Relaxed surfaces of Tl4SI2 (Pbam)

Miller indices refer to the conventional cell with roughly a = 9.3 Å, b = 12.3 Å, c = 4.4 Å. A slab's termination, or an adsorbate's site, needn't be the most stable one. Unless it was free, the lattice is the bulk crystal's, which may come from another functional.

A (201) slab (16 I, 8 S and 32 Tl atoms), relaxed in r2SCAN+rVV10 with the first 28 atoms held:
56
Lattice="12.4404 0 0 0 12.88 0 0 0 26.0484" pbc="T T F"
I 8.15 3.878 10.413
I 10.511 10.318 10.413
Tl 8.876 0.499 10.562
Tl 9.784 6.939 10.562
Tl 11.565 3.169 11.079
Tl 7.095 9.609 11.079
S 0 6.028 11.417
S 6.22 12.468 11.417
Tl 5.345 2.447 11.756
Tl 0.875 8.887 11.756
Tl 2.656 5.116 12.273
Tl 3.564 11.556 12.273
I 1.93 1.737 12.422
I 4.29 8.177 12.422
I 10.511 0.452 13.627
I 8.15 6.892 13.627
Tl 8.876 3.513 13.776
Tl 9.784 9.953 13.776
Tl 11.565 6.183 14.292
Tl 7.095 12.623 14.292
S 6.22 2.602 14.631
S 0 9.042 14.631
Tl 5.345 5.461 14.969
Tl 0.875 11.901 14.969
Tl 3.564 1.69 15.486
Tl 2.656 8.13 15.486
I 1.93 4.751 15.635
I 4.29 11.191 15.635
I 8.264 0.536 7.175
I 10.396 6.976 7.175
Tl 9.82 3.582 7.361
Tl 8.84 10.022 7.361
Tl 11.66 0.005 7.977
Tl 7.001 6.445 7.977
S 12.403 2.766 8.398
S 6.258 9.206 8.398
Tl 0.817 5.672 8.553
Tl 5.404 12.112 8.553
Tl 2.607 1.878 9.078
I 4.187 4.941 9.126
Tl 3.613 8.318 9.078
I 2.034 11.381 9.126
I 10.407 3.689 16.922
I 8.254 10.129 16.922
Tl 9.834 0.312 16.971
Tl 8.827 6.752 16.971
Tl 7.037 2.958 17.495
Tl 11.624 9.398 17.495
S 6.183 5.864 17.65
S 0.037 12.304 17.65
Tl 0.781 2.185 18.071
Tl 5.439 8.625 18.071
Tl 3.6 5.048 18.687
Tl 2.62 11.488 18.687
I 4.176 1.654 18.873
I 2.044 8.094 18.873

A (201) slab (16 I, 8 S and 32 Tl atoms), relaxed in r2SCAN+rVV10 with the first 18 atoms held:
56
Lattice="12.4404 0 0 0 12.88 0 0 0 27.2536" pbc="T T F"
I 1.93 1.737 11.417
I 4.29 8.177 11.417
I 10.511 0.452 12.623
I 8.15 6.892 12.623
Tl 8.876 3.513 12.772
Tl 9.784 9.953 12.772
Tl 11.565 6.183 13.288
Tl 7.095 12.623 13.288
S 6.22 2.602 13.627
S 0 9.042 13.627
Tl 5.345 5.461 13.965
Tl 0.875 11.901 13.965
Tl 3.564 1.69 14.482
Tl 2.656 8.13 14.482
I 1.93 4.751 14.631
I 4.29 11.191 14.631
I 10.511 3.466 15.836
I 8.15 9.906 15.836
Tl 6.132 11.46 7.584
I 1.935 4.087 7.755
I 2.816 10.894 7.927
Tl 0.668 7.063 7.96
Tl 4.208 7.828 8.164
S 6.702 8.867 8.326
Tl 3.726 1.185 8.511
Tl 8.9 7.096 9.144
I 8.22 3.563 9.33
I 10.438 10.041 9.405
Tl 8.738 0.289 9.633
Tl 11.809 3.467 9.893
S 5.876 12.736 10.472
S 0.081 6.203 10.581
Tl 5.383 2.788 10.93
Tl 0.85 9.082 10.853
Tl 7.016 9.913 10.901
Tl 2.67 5.099 11.048
Tl 3.389 11.498 11.28
Tl 9.609 0.145 15.973
Tl 8.89 6.544 16.206
Tl 11.604 8.855 16.324
Tl 0.796 1.731 16.352
Tl 7.071 2.562 16.401
S 6.301 5.44 16.672
S 12.097 11.787 16.782
Tl 5.589 8.177 17.361
Tl 2.517 11.355 17.621
I 4.218 1.602 17.849
I 1.999 8.081 17.924
Tl 2.68 4.547 18.109
Tl 9.947 10.459 18.743
S 0.482 2.776 18.928
Tl 10.429 3.815 19.089
I 9.036 0.75 19.326
Tl 6.888 4.58 19.294
I 8.155 7.557 19.499
Tl 12.352 0.183 19.669

A (010) slab (4 I, 2 S and 8 Tl atoms), relaxed in r2SCAN+rVV10 with the first 6 atoms held:
14
Lattice="4.4056 0 0 0 9.3945 0 0 0 25.7858" pbc="T T F"
Tl 2.203 1.854 10.615
S 0 0 11.49
Tl 2.203 7.541 12.366
I 2.203 3.816 13.42
Tl 0 1.25 14.147
Tl 0 5.947 15.055
I 2.203 1.284 7.24
Tl 0 3.871 7.347
Tl 0 8.291 8.769
I 2.203 5.565 9.345
I 2.203 8.492 15.934
Tl 2.203 2.855 16.807
S 0 4.671 17.518
Tl 2.203 6.304 18.564

A (101) slab (12 I, 6 S and 24 Tl atoms), relaxed in r2SCAN+rVV10 with the first 16 atoms held:
42
Lattice="10.3762 0 0 0 12.4404 0 0 0 26.5231" pbc="T T F"
Tl 5.503 9.784 11.189
I 0.649 1.93 11.345
S 6.635 0 11.719
I 2.244 10.511 12.094
Tl 7.767 2.656 12.25
Tl 3.125 7.095 12.507
Tl 4.021 0.875 12.927
Tl 9.756 8.876 13.183
I 4.902 4.29 13.34
S 0.512 6.22 13.714
I 6.497 8.15 14.088
Tl 1.643 3.564 14.245
Tl 7.378 11.565 14.501
Tl 8.274 5.345 14.921
Tl 3.633 9.784 15.178
I 9.155 1.93 15.334
Tl 7.734 9.975 7.031
I 4.439 10.11 7.877
Tl 9.725 2.302 8.155
S 8.329 12.385 8.193
Tl 5.125 6.839 8.475
Tl 5.743 0.766 8.995
I 6.996 3.999 9.187
Tl 1.496 8.865 9.168
S 2.591 6.287 9.826
I 8.294 8.131 9.853
Tl 3.643 3.63 10.256
Tl 9.219 11.457 10.71
Tl 10.244 5.383 10.9
S 4.719 0.133 15.728
I 0.331 10.349 16.115
Tl 5.819 2.787 16.277
Tl 1.148 6.971 16.618
Tl 2.11 0.759 16.895
Tl 7.836 8.679 17.188
I 2.859 4.084 17.48
S 8.745 6.062 17.619
Tl 6.322 11.683 17.989
I 4.515 8.72 18.266
Tl 9.702 3.483 18.4
Tl 5.989 5.561 18.69
I 6.696 2.23 19.483

A (021) slab (12 I, 6 S and 24 Tl atoms), relaxed in r2SCAN+rVV10 with the first 14 atoms held:
42
Lattice="9.3945 0 0 0 15.2448 0 0 0 24.6609" pbc="T T F"
Tl 8.145 5.438 10.795
Tl 5.947 13.06 10.795
Tl 6.551 1.97 11.039
Tl 7.541 9.593 11.039
I 0.881 2.831 11.648
I 3.816 10.454 11.648
S 0 7.606 12.33
S 4.697 15.228 12.33
I 5.578 4.758 13.013
I 8.514 12.38 13.013
Tl 1.854 5.618 13.622
Tl 2.843 13.241 13.622
Tl 3.447 2.151 13.866
Tl 1.25 9.773 13.866
Tl 5.775 0.744 7.051
Tl 8.317 8.367 7.051
Tl 6.463 4.466 7.426
Tl 7.628 12.088 7.426
I 0.555 5.693 7.895
I 4.142 13.316 7.895
S 4.763 2.689 8.929
I 5.721 7.259 8.921
S 9.328 10.311 8.929
I 8.371 14.881 8.921
Tl 2.88 0.595 10.001
Tl 1.817 8.217 10.001
Tl 3.347 4.843 10.19
Tl 1.35 12.465 10.19
Tl 8.044 2.746 14.471
Tl 6.048 10.369 14.471
Tl 7.577 6.994 14.66
Tl 6.515 14.616 14.66
I 1.024 0.33 15.74
S 0.066 4.9 15.732
I 3.674 7.952 15.74
S 4.631 12.522 15.732
I 5.252 1.895 16.766
I 8.839 9.518 16.766
Tl 1.766 3.123 17.235
Tl 2.931 10.745 17.235
Tl 1.078 6.844 17.61
Tl 3.62 14.467 17.61

A (011) slab (12 I, 6 S and 24 Tl atoms), relaxed in r2SCAN+rVV10 with the first 16 atoms held:
42
Lattice="9.3945 0 0 0 13.1975 0 0 0 26.5557" pbc="T T F"
Tl 1.25 1.033 11.05
Tl 5.947 1.889 11.353
I 5.578 9.172 11.595
Tl 1.854 10.167 11.947
S 4.697 4.393 12.24
Tl 7.541 11.816 12.532
I 3.816 12.81 12.884
Tl 3.447 6.897 13.126
Tl 8.145 7.752 13.429
I 8.514 1.838 13.672
Tl 2.843 2.832 14.024
S 0 10.256 14.316
Tl 6.551 4.482 14.608
I 0.881 5.476 14.96
Tl 1.25 12.76 15.203
Tl 5.947 0.418 15.506
Tl 5.695 3.558 7.005
I 6.259 11.475 7.427
Tl 9.132 13.101 7.774
I 3.523 1.38 8.411
S 4.747 5.632 8.595
Tl 3.768 8.108 8.673
I 8.285 2.894 9.098
Tl 8.084 9.399 9.219
Tl 3.809 11.544 9.505
Tl 2.677 4.244 10.076
S 0.049 11.724 10.289
Tl 6.724 5.768 10.611
I 1.056 7.166 10.624
I 5.753 7.483 15.932
Tl 2.027 8.881 15.944
S 4.746 2.925 16.266
Tl 7.374 10.404 16.48
Tl 8.506 3.105 17.051
Tl 3.386 5.25 17.337
I 3.588 11.754 17.458
Tl 8.465 6.54 17.883
S 0.049 9.017 17.961
I 8.22 0.071 18.145
Tl 4.435 1.548 18.781
I 1.562 3.174 19.128
Tl 0.998 11.09 19.551

A (100) slab (8 I, 4 S and 16 Tl atoms), relaxed in r2SCAN+rVV10:
28
Lattice="4.4056 0 0 0 12.4404 0 0 0 32.1995" pbc="T T F"
Tl 2.203 6.732 7.348
Tl 0 3.794 7.826
I 2.203 9.803 7.785
S 0 6.263 9.324
I 2.203 2.126 9.625
Tl 0 9.097 10.141
Tl 2.203 5.457 11.137
Tl 2.203 11.63 11.729
Tl 0 2.724 12.389
I 2.203 8.311 12.909
S 0 0.069 13.584
I 2.203 4.16 14.604
Tl 0 9.852 14.927
Tl 2.203 0.813 15.518
Tl 2.203 7.034 16.681
Tl 0 3.632 17.273
I 2.203 10.38 17.595
S 0 6.289 18.615
I 2.203 2.09 19.291
Tl 0 8.945 19.811
Tl 2.203 5.41 20.47
Tl 2.203 11.677 21.063
Tl 0 2.876 22.059
I 2.203 8.347 22.574
S 0 0.043 22.876
I 2.203 3.583 24.414
Tl 0 10.014 24.373
Tl 2.203 0.512 24.851

A (110) slab (8 I, 4 S and 16 Tl atoms), relaxed in r2SCAN+rVV10 with the first 10 atoms held:
28
Lattice="4.4056 0 0 0 15.5891 0 0 0 28.4741" pbc="T T F"
Tl 2.203 7.477 11.441
I 2.203 1.707 12.371
Tl 2.203 13.875 12.495
Tl 0 4.295 13.087
I 2.203 10.563 13.777
I 2.203 6.421 14.697
Tl 0 12.689 15.387
Tl 2.203 3.109 15.979
I 2.203 15.278 16.103
Tl 2.203 9.507 17.033
I 2.203 0.279 7.371
Tl 0 6.672 7.846
I 2.203 9.036 8.374
Tl 2.203 12.804 8.51
Tl 2.203 3.686 9.642
Tl 0 0.527 9.764
S 0 5.587 10.524
S 0 13.223 10.559
Tl 0 10.453 11.102
Tl 0 6.531 17.372
S 0 3.761 17.915
S 0 11.397 17.95
Tl 0 0.868 18.71
Tl 2.203 13.298 18.832
Tl 2.203 4.18 19.964
I 2.203 7.948 20.1
Tl 0 10.312 20.628
I 2.203 1.116 21.103

A (111) slab (12 I, 6 S and 24 Tl atoms), relaxed in r2SCAN+rVV10 with the first 14 atoms held:
42
Lattice="10.3762 0 0 1.8706 13.0643 0 0 0 24.8303" pbc="T T F"
Tl 9.249 8.946 10.998
Tl 5.503 7.043 11.099
I 4.902 1.155 11.47
Tl 3.125 4.08 11.533
Tl 1.643 0.187 12.109
I 2.244 7.459 12.182
S 0.512 2.879 12.415
S 6.635 9.411 12.415
I 11.026 11.362 12.648
Tl 9.756 5.57 12.721
Tl 8.274 1.677 13.298
I 6.497 4.602 13.36
Tl 7.767 11.778 13.731
Tl 4.021 9.875 13.832
Tl 7.61 8.684 7.182
I 6.812 2.256 7.433
Tl 5.198 5.117 7.61
Tl 11.189 10.204 7.79
I 4.449 8.626 8.161
Tl 3.717 1.493 8.291
S 2.627 4.207 8.725
I 2.536 12.724 8.812
Tl 1.576 6.783 8.901
S 8.597 10.763 8.855
I 8.355 6.054 9.231
Tl 10.248 3.025 9.427
Tl 7.78 0.22 9.921
Tl 5.904 11.104 10.086
Tl 7.366 7.717 14.744
Tl 3.619 5.537 14.909
Tl 1.152 2.732 15.403
I 4.915 12.768 15.599
Tl 11.694 12.038 15.929
I 10.734 6.097 16.019
S 4.673 8.059 15.975
S 8.773 1.55 16.105
Tl 7.682 4.264 16.539
I 8.821 10.196 16.67
Tl 2.081 8.618 17.041
Tl 6.202 0.64 17.22
I 4.587 3.501 17.397
Tl 5.66 10.138 17.649

A (121) slab (16 I, 8 S and 32 Tl atoms), relaxed in r2SCAN+rVV10 with the first 25 atoms held:
56
Lattice="10.3762 0 0 3.7412 14.7786 0 0 0 29.0197" pbc="T T F"
Tl 9.756 2.376 11.747
I 2.244 4.34 11.711
I 6.497 1.276 12.116
S 6.635 6.166 12.438
I 6.773 11.056 12.761
Tl 3.514 9.956 13.13
I 11.026 7.992 13.165
Tl 4.996 13.867 13.573
Tl 3.633 2.063 13.915
Tl 4.021 6.251 13.927
S 12.758 12.479 14.117
Tl 7.378 3.928 14.307
Tl 7.767 8.115 14.319
Tl 10.145 11.09 14.661
Tl 7.886 0.222 15.104
I 10.75 2.186 15.069
I 8.368 13.901 15.474
S 4.764 4.013 15.796
I 4.902 8.903 16.118
I 9.155 5.839 16.523
Tl 12.019 7.803 16.488
Tl 3.125 11.714 16.931
Tl 2.151 4.098 17.285
Tl 5.503 14.689 17.273
S 10.888 10.325 17.475
Tl 7.919 6.686 7.232
I 4.71 6.493 8.073
I 8.502 3.599 8.622
Tl 7.907 0.365 9.003
I 8.648 13.393 9.085
S 8.834 8.045 9.529
Tl 11.855 7.191 9.614
I 2.606 10.284 9.727
Tl 5.513 12.155 9.748
Tl 3.013 1.055 10.388
Tl 5.497 4.283 10.397
Tl 6.087 8.375 10.502
Tl 9.642 10.4 10.833
S 4.179 14.547 10.831
Tl 9.185 5.774 11.27
Tl 11.963 13.019 11.46
Tl 8.225 9.181 17.517
Tl 5.469 1.838 17.746
Tl 5.862 5.969 17.732
I 8.882 0.044 18.526
Tl 9.601 12.827 18.462
S 2.751 1.935 19.048
I 6.527 11.678 19.21
I 2.841 6.708 19.683
Tl 9.715 5.475 19.754
S 8.724 7.962 20.078
I 6.686 3.84 20.256
Tl 11.1 9.471 20.289
Tl 10.593 2.054 20.369
Tl 6.073 8.679 20.571
Tl 3.582 3.71 21.15

A (120) slab (12 I, 6 S and 24 Tl atoms), relaxed in r2SCAN+rVV10 with the first 17 atoms held:
42
Lattice="4.4056 0 0 0 22.5342 0 0 0 29.413" pbc="T T F"
Tl 0 20.508 11.612
Tl 2.203 1.545 11.84
Tl 2.203 13.637 12.386
S 0 15.666 12.68
Tl 2.203 17.695 12.974
Tl 2.203 7.253 13.52
Tl 0 10.824 13.749
I 2.203 21.383 14.151
I 2.203 4.068 14.776
Tl 0 1.389 14.962
S 0 8.316 15.273
Tl 0 15.242 15.585
I 2.203 12.563 15.771
I 2.203 17.783 16.396
Tl 0 5.807 16.798
Tl 2.203 9.378 17.027
Tl 2.203 21.47 17.573
Tl 2.203 6.321 7.122
Tl 2.203 10.102 7.933
S 0 7.995 7.979
Tl 2.203 22.142 8.296
Tl 0 2.813 8.364
I 2.203 13.702 9.045
I 2.203 19.156 9.395
Tl 0 16.066 9.681
S 0 0.529 10.086
I 2.203 4.531 10.094
Tl 0 7.374 10.661
I 2.203 9.935 11.225
S 0 0.924 17.688
Tl 2.203 2.865 18.362
Tl 2.203 14.914 18.473
Tl 0 18.545 19.133
I 2.203 6.902 19.527
I 2.203 11.656 20.126
S 0 15.796 20.27
Tl 0 22.186 20.511
Tl 0 8.919 20.876
I 2.203 1.766 21.455
I 2.203 19.353 21.579
Tl 0 13.422 21.861
Tl 2.203 16.324 22.212

A (130) slab (12 I, 6 S and 24 Tl atoms), relaxed in r2SCAN+rVV10 with the first 16 atoms held:
42
Lattice="4.4056 0 0 0 30.807 0 0 0 25.8378" pbc="T T F"
Tl 0 12.596 10.994
Tl 0 30.376 11.051
Tl 2.203 9.037 11.37
Tl 0 17.26 12.06
I 2.203 19.901 12.432
I 2.203 14.65 12.695
S 0 10.38 12.919
S 0 25.783 12.919
Tl 2.203 27.833 12.867
Tl 2.203 23.734 12.971
I 2.203 6.109 13.143
I 2.203 0.859 13.406
Tl 0 3.5 13.778
Tl 2.203 11.722 14.468
Tl 0 8.164 14.844
Tl 0 21.19 14.787
Tl 0 4.039 7.346
Tl 2.203 0.954 7.568
Tl 0 8.704 7.592
I 2.203 11.02 8.512
I 2.203 6.196 8.706
I 2.203 28.949 8.9
Tl 2.203 19.38 9.127
Tl 2.203 15.392 9.152
S 0 2.031 9.301
S 0 17.285 9.315
I 2.203 23.373 9.767
Tl 0 25.839 9.97
Tl 2.203 3.257 10.904
Tl 2.203 17.503 14.934
Tl 0 25.728 15.868
I 2.203 28.194 16.071
S 0 3.475 16.523
S 0 18.728 16.536
Tl 2.203 1.38 16.711
Tl 2.203 5.367 16.686
I 2.203 22.618 16.938
I 2.203 14.563 17.132
I 2.203 9.739 17.326
Tl 0 12.055 18.246
Tl 2.203 19.806 18.27
Tl 0 16.721 18.492

A (210) slab (12 I, 6 S and 24 Tl atoms), relaxed in r2SCAN+rVV10 with the first 19 atoms held:
42
Lattice="4.4056 0 0 0 26.5954 0 0 0 29.8333" pbc="T T F"
Tl 2.203 5.163 12.277
I 2.203 10.962 13.011
Tl 2.203 25.59 13.548
I 2.203 17.818 13.56
S 0 6.637 13.702
I 2.203 22.051 13.844
Tl 2.203 14.279 13.856
I 2.203 2.312 14.393
Tl 2.203 8.11 15.127
Tl 0 11.189 15.668
Tl 0 4.594 15.81
S 0 14.115 15.899
Tl 0 23.637 15.989
Tl 0 17.042 16.13
Tl 2.203 20.12 16.671
I 2.203 25.919 17.405
Tl 2.203 13.952 17.943
I 2.203 6.18 17.954
S 0 21.594 18.096
Tl 0 19.996 7.257
Tl 2.203 17.074 7.908
I 2.203 22.191 8.325
I 2.203 2.456 9.209
Tl 2.203 25.773 9.443
I 2.203 14.392 9.497
S 0 18.26 9.56
Tl 2.203 19.749 10.877
Tl 0 22.73 11.208
Tl 0 15.951 11.393
S 0 25.58 11.524
Tl 0 1.988 11.571
Tl 0 8.868 11.724
Tl 2.203 2.589 18.013
I 2.203 10.704 18.066
I 2.203 17.641 19.107
Tl 2.203 23.183 19.417
S 0 2.595 20.005
Tl 0 5.448 20.326
Tl 0 19.723 20.313
Tl 0 26.257 20.284
Tl 2.203 2.939 22.006
I 2.203 26.512 22.72
